Relaxed point defects in RhAs (Pnma)

Each is one defect in a periodic cell, named by the atoms that it adds and removes. Nearby atoms may have rearranged, and its site needn't be the most stable one. Unless it was free, the lattice is the bulk crystal's, which may come from another functional.

One interstitial H atom (As16HRh16), relaxed in r2SCAN with the lattice free:
33
Lattice="-11.3852 -0.0687 0.0179 17.0681 0.1148 6.0728 -5.6477 7.2371 0.023" pbc="T T T"
As -7.409 2.68 0.501
As -1.725 2.701 0.53
As -13.105 6.265 0.521
As -7.395 6.305 0.531
Rh -5.67 0.872 1.174
Rh 0.004 0.892 1.197
Rh -5.709 4.444 1.179
Rh -11.404 4.46 1.241
Rh -2.848 0.875 1.845
Rh 2.91 0.967 1.832
Rh -2.882 4.486 1.83
Rh -8.539 4.483 1.869
As -4.561 2.679 2.513
As 1.121 2.71 2.53
As -4.666 6.264 2.536
As 1.136 6.352 2.513
H -2.311 6.861 2.804
As -1.156 0.903 3.574
As 4.683 1.053 3.567
As -1.13 4.527 3.564
As 4.558 4.583 3.566
Rh 2.862 2.719 4.244
Rh 8.523 2.75 4.224
Rh -2.92 6.225 4.238
Rh 2.842 6.355 4.234
Rh 11.386 2.795 4.858
Rh 5.699 2.852 4.93
Rh -0.021 6.387 4.89
Rh 5.684 6.402 4.898
As 13.101 0.966 5.517
As 7.383 0.94 5.556
As 1.705 4.541 5.554
As 7.407 4.553 5.607
